Relaxed crystal structures

Sc2TeI2 (R-3m), relaxed in r2SCAN+rVV10:
{"group": "R-3m", "cell": {"a": 4.143, "c": 30.614}, "sites": [["Sc", "6c", 0, 0, 0.3843], ["Te", "3a", 0, 0, 0], ["I", "6c", 0, 0, 0.2231]]}

La2SbI2 (P-3m1), relaxed in r2SCAN+rVV10:
{"group": "P-3m1", "cell": {"a": 4.546, "c": 10.979}, "sites": [["La", "2d", "1/3", "2/3", 0.164], ["Sb", "1a", 0, 0, 0], ["I", "2d", "2/3", "1/3", 0.3473]]}

La2InI2 (P-3m1), relaxed in r2SCAN+rVV10:
{"group": "P-3m1", "cell": {"a": 4.387, "c": 11.665}, "sites": [["La", "2d", "1/3", "2/3", 0.1764], ["In", "1a", 0, 0, 0], ["I", "2d", "2/3", "1/3", 0.3535]]}

La2TeI2 (R-3m), relaxed in r2SCAN+rVV10:
{"group": "R-3m", "cell": {"a": 4.412, "c": 33.981}, "sites": [["La", "6c", 0, 0, 0.3887], ["Te", "3a", 0, 0, 0], ["I", "6c", 0, 0, 0.1173]]}

La2PtI2 (R-3m), relaxed in r2SCAN+rVV10:
{"group": "R-3m", "cell": {"a": 4.264, "c": 33.531}, "sites": [["La", "6c", 0, 0, 0.3831], ["Pt", "3a", 0, 0, 0], ["I", "6c", 0, 0, 0.2172]]}

La2IrI2 (R-3m), relaxed in r2SCAN+rVV10:
{"group": "R-3m", "cell": {"a": 4.246, "c": 33.135}, "sites": [["La", "6c", 0, 0, 0.3815], ["Ir", "3a", 0, 0, 0], ["I", "6c", 0, 0, 0.218]]}

La2AuI2 (R-3m), relaxed in r2SCAN+rVV10:
{"group": "R-3m", "cell": {"a": 4.329, "c": 33.876}, "sites": [["La", "6c", 0, 0, 0.3864], ["Au", "3a", 0, 0, 0], ["I", "6c", 0, 0, 0.2165]]}

La2RhI2 (R-3m), relaxed in r2SCAN+rVV10:
{"group": "R-3m", "cell": {"a": 4.234, "c": 33.293}, "sites": [["La", "6c", 0, 0, 0.3818], ["Rh", "3a", 0, 0, 0], ["I", "6c", 0, 0, 0.2178]]}
